Relaxed structures: P42/m PdS(101) on I41/amd HfSiO4(101)

1 cell of PdS(101) on 2 of HfSiO4(101), with [010] along [010]; the film is strained by +1.7% and −4.1% in the plane and +1.8% along its normal. The learned potential PET-MAD placed the film on the substrate, for up to three pairs of terminations. DFT then relaxed up to 6 Å on each side of the interface, with the rest of the substrate held and the rest of the film rigid, and the same atoms of each slab alone.

The interface (20 Hf, 80 O, 40 Pd, 40 S and 20 Si atoms), relaxed in r2SCAN+rVV10:
200
Lattice="-3.8999 5.2712 0 -7.1246 -5.2712 0 0 0 60.48" pbc="T T F"
O -7.156 -3.673 7.638
O -9.506 -0.499 7.637
O -3.993 -0.499 7.637
O -5.543 1.598 7.638
Hf -8.136 -1.942 7.808
Hf -2.623 -1.941 7.808
O -8.148 2.126 8.097
O -2.636 2.126 8.097
Si -10.746 0.205 8.378
Si -5.234 0.205 8.378
O -6.575 -0.786 8.455
O -1.063 -0.786 8.455
Si -4.17 -3.084 9.675
Si -2.558 2.187 9.675
O -8.348 -2.097 9.821
O -2.836 -2.097 9.821
O -6.721 -4.971 10.057
O -5.108 0.3 10.057
O -5.437 -2.504 10.485
O -7.887 0.805 10.485
O -2.375 0.805 10.485
O -3.824 2.768 10.485
Hf -6.819 -0.966 10.772
Hf -1.307 -0.966 10.772
Hf -5.735 -4.242 11.846
Hf -4.123 1.03 11.846
O -7.164 -2.734 12.195
O -8.611 -0.78 12.195
O -3.099 -0.78 12.195
O -5.552 2.537 12.195
O -5.858 -0.256 12.459
O -0.346 -0.256 12.459
O -4.267 -3.157 12.949
O -2.654 2.115 12.949
Si -8.475 -2.192 12.969
Si -2.963 -2.192 12.969
O -6.027 -4.459 14.091
Si -5.719 -0.153 14.072
Si -0.207 -0.153 14.072
O -4.415 0.812 14.091
O -8.336 -2.089 14.582
O -2.823 -2.089 14.582
O -5.58 -1.559 14.868
O -7.023 0.392 14.868
O -1.51 0.392 14.868
O -3.967 3.712 14.868
Hf -4.575 -3.385 15.174
Hf -2.963 1.886 15.174
Hf -7.331 -1.346 16.277
Hf -1.819 -1.346 16.277
O -6.327 -3.171 16.583
O -8.783 0.149 16.583
O -3.271 0.149 16.583
O -4.714 2.1 16.583
O -3.571 -2.642 16.87
O -1.958 2.629 16.87
Si -6.187 -4.578 17.38
O -5.879 -0.271 17.36
O -0.367 -0.271 17.36
Si -4.575 0.693 17.38
Si -8.944 -2.539 18.483
Si -3.431 -2.539 18.483
O -7.64 -1.574 18.503
O -2.127 -1.574 18.503
O -6.048 -4.475 18.993
O -4.436 0.796 18.993
O -4.735 -1.994 19.28
O -7.192 1.326 19.28
O -1.68 1.326 19.28
O -3.123 3.277 19.28
Hf -6.187 -0.5 19.586
Hf -0.675 -0.5 19.586
Hf -5.044 -3.732 20.689
Hf -3.431 1.54 20.689
O -6.496 -2.237 20.995
O -7.939 -0.286 20.995
O -2.427 -0.286 20.995
O -4.883 3.034 20.995
O -6.795 -5.027 21.281
O -5.183 0.244 21.281
O -3.592 -2.657 21.772
Si -7.8 -1.692 21.791
Si -2.288 -1.692 21.791
O -1.979 2.614 21.772
Si -6.656 -4.925 22.894
O -5.352 -3.96 22.914
Si -5.044 0.347 22.894
O -3.74 1.311 22.914
O -7.672 -1.598 23.413
O -2.158 -1.592 23.408
O -4.911 -1.061 23.68
O -6.357 0.889 23.672
O -0.842 0.89 23.677
O -3.299 4.203 23.668
Hf -3.9 -2.878 24.004
Hf -2.282 2.39 24.023
Hf -6.701 -0.853 25.092
Hf -5.048 4.405 25.079
O -5.65 -2.638 25.411
O -2.569 0.648 25.427
O -8.094 0.682 25.385
O -4.024 2.596 25.382
O -8.459 -2.087 25.788
O -6.784 3.097 25.751
O -10.682 0.247 26.066
O -5.189 0.251 26.099
Si -5.473 -4.034 26.209
Si -3.852 1.225 26.226
O -5.269 4.161 27.32
Si -8.314 -1.996 27.447
O -6.983 -0.996 27.372
Si -6.6 3.202 27.372
O -9.278 1.277 27.799
O -3.827 1.317 27.82
O -7.999 -3.415 28.115
O -3.95 -1.309 28.077
Hf -7.034 -5.17 28.152
Hf -5.466 0.124 28.151
O -6.424 1.849 28.223
O -9.531 -1.346 28.288
Pd -3.698 -1.271 30.137
S -5.81 -2.098 30.164
S -1.639 -0.105 30.224
Pd -2.105 2.018 31.022
Pd -9.57 1.02 31.091
S -5.925 0.968 31.81
S -9.863 -1.155 31.933
Pd -6.708 -1.199 32.089
Pd -5.039 3.962 32.125
S -7.399 -3.376 32.33
S -3.439 -1.323 32.367
Pd -4.11 0.697 33.31
Pd -7.623 1.827 33.254
S -7.531 -0.354 34.087
S -4.543 2.859 34.096
Pd -9.62 -1.324 34.294
Pd -7.395 -3.941 34.603
S -5.344 -2.851 34.836
S -2.365 0.389 34.841
Pd -5.829 -0.687 35.65
Pd -6.142 3.463 35.675
S -9.607 -1.811 36.581
S -6.421 1.363 36.655
Pd -8.727 1.285 36.81
Pd -3.216 1.284 36.807
S -7.135 -4.069 36.963
S -3.943 -0.893 37.036
Pd -4.185 4.373 37.944
Pd -7.726 -2.018 37.969
S -8.202 0.157 38.774
S -4.059 2.177 38.782
Pd -6.143 1.217 38.998
Pd -3.938 -1.354 39.321
S -6.021 -2.315 39.534
S -1.88 -0.294 39.543
Pd -2.358 1.881 40.35
Pd -9.796 0.759 40.375
S -6.136 0.757 41.281
S -2.95 3.931 41.355
Pd -6.87 -1.419 41.508
Pd -5.256 3.853 41.51
S -7.597 -3.596 41.736
S -3.664 -1.501 41.663
Pd -7.839 1.67 42.644
Pd -4.255 0.55 42.669
S -7.712 -0.526 43.482
S -4.731 2.725 43.475
Pd -9.797 -1.486 43.699
Pd -7.591 -4.057 44.021
S -5.534 -2.998 44.243
S -2.55 0.253 44.234
Pd -6.011 -0.822 45.05
Pd -6.325 3.327 45.075
S -2.665 3.325 45.982
S -6.604 1.228 46.056
Pd -8.91 1.15 46.211
Pd -3.399 1.149 46.208
S -7.317 -4.204 46.364
S -4.126 -1.029 46.436
Pd -4.368 4.238 47.345
Pd -7.908 -2.153 47.369
S -8.402 0.005 48.161
S -4.253 2.026 48.172
Pd -6.347 1.064 48.396
Pd -4.114 -1.523 48.717
S -2.059 -0.454 48.948
S -6.223 -2.466 48.966
Pd -2.512 1.711 49.725
Pd -10.019 0.609 49.755
S -3.187 3.747 50.632
S -6.386 0.527 50.664
Pd -7.065 -1.64 50.98
Pd -5.466 3.716 50.951
S -3.864 -1.685 51.052
S -7.807 -3.831 51.215
Pd -4.415 0.484 51.768
Pd -8.178 1.41 51.822
Pd -2.965 3.578 52.839
S -8.085 -0.664 52.867
S -4.96 2.426 52.874

The strained slab of P42/m PdS(101) alone (40 Pd and 40 S atoms), relaxed in r2SCAN+rVV10:
80
Lattice="-3.8999 5.2712 0 -7.1246 -5.2712 0 0 0 35.84" pbc="T T F"
S -5.728 -2.145 6.542
Pd -3.74 -1.074 6.589
S -1.707 0.044 6.566
Pd -9.531 1.063 7.593
Pd -2.214 2.005 7.632
S -5.978 1.03 8.207
Pd -6.735 -1.152 8.441
S -9.924 -1.105 8.381
Pd -5.102 4.053 8.511
S -7.4 -3.32 8.748
S -3.477 -1.278 8.787
Pd -7.666 1.867 9.648
Pd -4.166 0.756 9.704
S -7.553 -0.322 10.46
S -4.598 2.93 10.483
Pd -9.668 -1.267 10.709
Pd -7.433 -3.88 11.02
S -5.382 -2.8 11.248
S -2.407 0.445 11.245
Pd -5.871 -0.637 12.058
Pd -6.184 3.512 12.083
S -9.649 -1.761 12.99
S -6.463 1.413 13.064
Pd -8.769 1.335 13.219
Pd -3.258 1.334 13.216
S -7.177 -4.019 13.372
S -3.985 -0.843 13.445
Pd -7.768 -1.968 14.377
Pd -4.227 4.423 14.353
S -8.244 0.207 15.183
S -4.101 2.227 15.191
Pd -6.185 1.267 15.407
Pd -3.98 -1.304 15.73
S -6.063 -2.265 15.942
S -1.922 -0.245 15.951
Pd -9.838 0.809 16.784
Pd -2.4 1.931 16.759
S -6.178 0.807 17.69
S -2.992 3.981 17.764
Pd -6.912 -1.369 17.916
Pd -5.298 3.903 17.919
S -7.639 -3.547 18.145
S -3.706 -1.451 18.072
Pd -4.297 0.6 19.077
Pd -7.881 1.719 19.053
S -7.754 -0.477 19.891
S -4.774 2.775 19.883
Pd -9.839 -1.436 20.107
Pd -7.634 -4.007 20.43
S -2.592 0.303 20.642
S -5.576 -2.948 20.652
Pd -6.053 -0.773 21.459
Pd -6.367 3.377 21.484
S -2.707 3.375 22.39
S -6.646 1.278 22.464
Pd -8.952 1.199 22.619
Pd -3.441 1.199 22.616
S -7.359 -4.154 22.772
S -4.168 -0.979 22.845
Pd -7.95 -2.103 23.778
Pd -4.41 4.287 23.753
S -8.444 0.054 24.569
S -4.295 2.076 24.581
Pd -6.389 1.113 24.805
Pd -4.156 -1.473 25.126
S -6.265 -2.416 25.374
S -2.1 -0.404 25.356
Pd -2.554 1.76 26.133
Pd -10.061 0.658 26.163
S -3.229 3.797 27.04
S -6.428 0.577 27.072
Pd -7.107 -1.59 27.389
Pd -5.508 3.766 27.36
S -3.905 -1.635 27.46
S -7.849 -3.781 27.624
Pd -4.457 0.534 28.176
Pd -8.22 1.46 28.231
Pd -3.007 3.628 29.247
S -8.127 -0.614 29.276
S -5.002 2.476 29.283

The interface (20 Hf, 80 O, 40 Pd, 40 S and 20 Si atoms), relaxed in r2SCAN+rVV10:
200
Lattice="-3.8999 5.2712 0 -7.1246 -5.2712 0 0 0 60.48" pbc="T T F"
O -7.156 -3.673 7.084
O -9.506 -0.499 7.084
O -3.993 -0.499 7.084
O -5.543 1.598 7.084
Hf -8.136 -1.942 7.254
Hf -2.623 -1.941 7.254
O -8.148 2.126 7.543
O -2.636 2.126 7.543
Si -10.746 0.205 7.824
Si -5.234 0.205 7.824
O -6.575 -0.786 7.901
O -1.063 -0.786 7.901
Si -4.17 -3.084 9.121
Si -2.558 2.187 9.121
O -8.348 -2.097 9.268
O -2.836 -2.097 9.268
O -6.721 -4.971 9.503
O -5.108 0.3 9.503
O -5.437 -2.504 9.932
O -7.887 0.805 9.932
O -2.375 0.805 9.932
O -3.824 2.768 9.932
Hf -6.819 -0.966 10.219
Hf -1.307 -0.966 10.219
Hf -5.735 -4.242 11.293
Hf -4.123 1.03 11.293
O -7.164 -2.734 11.642
O -8.611 -0.78 11.642
O -3.099 -0.78 11.642
O -5.552 2.537 11.642
O -5.858 -0.256 11.905
O -0.346 -0.256 11.905
O -4.267 -3.157 12.396
Si -8.475 -2.192 12.415
Si -2.963 -2.192 12.415
O -2.654 2.115 12.396
O -6.027 -4.459 13.538
Si -5.719 -0.153 13.518
Si -0.207 -0.153 13.518
O -4.415 0.812 13.538
O -8.336 -2.089 14.028
O -2.823 -2.089 14.028
O -5.58 -1.559 14.315
O -7.023 0.392 14.315
O -1.51 0.392 14.315
O -3.967 3.712 14.315
Hf -4.575 -3.385 14.621
Hf -2.963 1.886 14.621
Hf -7.331 -1.346 15.724
Hf -1.819 -1.346 15.724
O -6.327 -3.171 16.03
O -8.783 0.149 16.03
O -3.271 0.149 16.03
O -4.714 2.1 16.03
O -3.571 -2.642 16.317
O -1.958 2.629 16.317
Si -6.187 -4.578 16.827
O -5.879 -0.271 16.807
O -0.367 -0.271 16.807
Si -4.575 0.693 16.827
Si -8.944 -2.539 17.93
Si -3.431 -2.539 17.93
O -7.64 -1.574 17.949
O -2.127 -1.574 17.949
O -6.048 -4.475 18.44
O -4.436 0.796 18.44
O -4.735 -1.994 18.726
O -7.192 1.326 18.726
O -1.68 1.326 18.726
O -3.123 3.277 18.726
Hf -6.187 -0.5 19.032
Hf -0.675 -0.5 19.032
Hf -5.044 -3.732 20.135
Hf -3.431 1.54 20.135
O -6.496 -2.237 20.441
O -7.939 -0.286 20.441
O -2.427 -0.286 20.441
O -4.883 3.034 20.441
O -6.795 -5.027 20.728
O -5.183 0.244 20.728
O -3.592 -2.657 21.218
Si -7.8 -1.692 21.238
Si -2.288 -1.692 21.238
O -1.979 2.614 21.218
Si -6.656 -4.925 22.341
Si -5.044 0.347 22.341
O -5.352 -3.96 22.36
O -3.74 1.311 22.36
O -7.682 -1.595 22.867
O -2.165 -1.597 22.855
O -4.909 -1.066 23.112
O -6.354 0.893 23.12
O -0.846 0.888 23.122
O -3.308 4.201 23.119
Hf -3.899 -2.876 23.448
Hf -2.288 2.391 23.473
Hf -6.681 -0.851 24.544
Hf -1.199 -0.887 24.522
O -5.686 -2.673 24.767
O -8.105 0.657 24.816
O -4.049 2.603 24.844
O -2.571 0.662 24.856
O -2.921 -2.127 25.236
O -8.482 -2.124 25.29
O -10.713 0.217 25.497
O -5.167 0.219 25.51
Si -5.5 -4.046 25.581
Si -3.866 1.214 25.662
O -6.922 -1.064 26.798
Si -8.266 -2.006 26.928
Si -6.676 3.213 26.897
O -5.334 4.201 26.882
O -5.462 -3.925 27.156
O -3.777 1.284 27.25
Hf -7.086 -5.107 27.531
Hf -5.396 0.068 27.629
O -6.393 1.802 27.6
O -8.04 -3.396 27.717
O -4.007 -1.382 27.678
O -9.448 -1.249 27.792
S -8.514 1.825 29.687
Pd -9.237 -0.349 29.751
S -6.496 -0.508 29.949
Pd -6.278 -2.572 31
Pd -6.692 1.578 31.066
S -3.099 -1.464 31.624
S -10.009 0.456 31.717
Pd -1.021 -0.594 31.959
Pd -2.84 2.184 32.329
S -7.93 -2.023 32.505
S -4.86 1.162 32.465
Pd -4.722 -1.015 33.269
Pd -8.32 0.133 33.289
S -5.01 4.216 34.202
S -5.021 -3.104 34.28
Pd -7.347 -3.197 34.439
Pd -5.738 2.037 34.432
S -2.517 1.991 34.615
S -6.447 -0.141 34.67
Pd -2.8 -0.124 35.566
Pd -3.115 4.027 35.591
S -6.817 -4.34 36.397
S -6.573 2.951 36.404
Pd -4.758 -3.28 36.621
Pd -6.452 -0.58 36.943
S -8.535 -1.541 37.156
S -4.394 0.48 37.165
Pd -1.285 1.533 37.997
Pd -4.872 2.655 37.972
S -8.65 1.531 38.904
S -1.564 -0.566 38.978
Pd -9.384 -0.645 39.13
Pd -3.871 -0.644 39.132
S -6.178 -0.727 39.286
S -2.986 2.449 39.358
Pd -6.454 -2.827 40.267
Pd -6.769 1.324 40.291
S -3.346 -1.772 41.097
S -10.227 0.248 41.105
Pd -1.287 -0.712 41.321
Pd -2.981 1.988 41.643
S -8.048 -2.223 41.865
S -5.064 1.027 41.856
Pd -4.939 -1.17 42.697
Pd -8.526 -0.048 42.672
S -5.179 4.099 43.604
S -5.218 -3.269 43.678
Pd -7.524 -3.347 43.833
Pd -5.913 1.923 43.83
S -2.707 1.841 43.986
S -6.64 -0.254 44.058
Pd -2.982 -0.259 44.967
Pd -3.298 3.892 44.991
S -7 -4.475 45.797
S -6.756 2.816 45.805
Pd -4.94 -3.415 46.021
Pd -6.635 -0.715 46.343
S -8.718 -1.676 46.556
S -4.577 0.345 46.565
Pd -1.468 1.398 47.397
Pd -5.055 2.52 47.372
S -1.739 -0.714 48.337
S -8.787 1.374 48.29
Pd -4.027 -0.827 48.51
Pd -9.53 -0.781 48.561
S -6.337 -0.929 48.67
S -3.182 2.313 48.741
Pd -6.661 -3.04 49.587
Pd -6.921 1.073 49.717
S -3.422 -2.001 50.44
Pd -1.441 -0.911 50.645
S -10.397 0.097 50.628
Pd -3.232 1.535 50.907
S -8.395 -2.577 51.16
S -5.293 0.742 51.355
Pd -4.936 -1.466 52.047
Pd -8.528 -0.405 52.048
Pd -6.716 -3.465 52.444
S -8.459 1.636 53.195
S -6.843 -1.356 53.419

The strained slab of P42/m PdS(101) alone (40 Pd and 40 S atoms), relaxed in r2SCAN+rVV10:
80
Lattice="-3.8999 5.2712 0 -7.1246 -5.2712 0 0 0 38.4" pbc="T T F"
S -8.563 1.715 7.279
S -6.37 -0.533 7.499
Pd -8.563 -0.406 8.172
Pd -6.313 -2.582 8.654
Pd -6.649 1.586 8.659
S -3.288 -1.514 9.341
S -10.273 0.461 9.48
Pd -1.298 -0.544 9.732
Pd -2.946 2.071 10.047
S -8.088 -1.998 10.097
S -5.003 1.132 10.203
Pd -4.921 -1.059 10.973
Pd -8.557 0.109 11.066
S -5.205 4.197 11.935
S -5.197 -3.125 12.011
Pd -7.512 -3.193 12.141
Pd -5.914 2.018 12.153
S -2.679 1.991 12.333
S -6.639 -0.161 12.38
Pd -2.986 -0.121 13.281
Pd -3.302 4.03 13.306
S -7.003 -4.337 14.112
S -6.76 2.954 14.119
Pd -4.944 -3.276 14.336
Pd -6.639 -0.577 14.658
S -8.722 -1.537 14.871
S -4.581 0.483 14.88
Pd -1.472 1.537 15.712
Pd -5.059 2.658 15.687
S -8.836 1.535 16.619
S -1.751 -0.563 16.693
Pd -9.57 -0.642 16.845
Pd -4.057 -0.641 16.848
S -6.365 -0.723 17.001
S -3.173 2.452 17.073
Pd -6.64 -2.824 17.982
Pd -6.956 1.327 18.006
S -3.533 -1.769 18.812
S -10.413 0.251 18.82
Pd -1.473 -0.708 19.036
Pd -3.168 1.991 19.358
S -8.235 -2.22 19.58
S -5.251 1.031 19.571
Pd -5.126 -1.167 20.412
Pd -8.712 -0.045 20.387
S -5.366 4.103 21.319
S -5.405 -3.266 21.393
Pd -7.711 -3.344 21.548
Pd -6.1 1.926 21.545
S -2.894 1.845 21.701
S -6.827 -0.251 21.773
Pd -3.169 -0.256 22.682
Pd -3.485 3.895 22.706
S -7.186 -4.472 23.512
S -6.942 2.819 23.52
Pd -5.127 -3.412 23.736
Pd -6.821 -0.712 24.058
S -8.905 -1.673 24.271
S -4.764 0.348 24.28
Pd -1.655 1.401 25.113
Pd -5.241 2.523 25.087
S -8.974 1.377 26.005
S -1.926 -0.711 26.052
Pd -4.214 -0.824 26.225
Pd -9.717 -0.777 26.276
S -6.524 -0.926 26.385
S -3.369 2.317 26.456
Pd -6.848 -3.036 27.302
Pd -7.108 1.076 27.432
S -3.608 -1.998 28.155
S -10.584 0.1 28.344
Pd -1.628 -0.908 28.36
Pd -3.418 1.538 28.622
S -8.582 -2.574 28.875
S -5.48 0.745 29.07
Pd -5.123 -1.463 29.762
Pd -8.715 -0.402 29.764
Pd -6.903 -3.462 30.159
S -8.646 1.639 30.91
S -7.03 -1.353 31.134
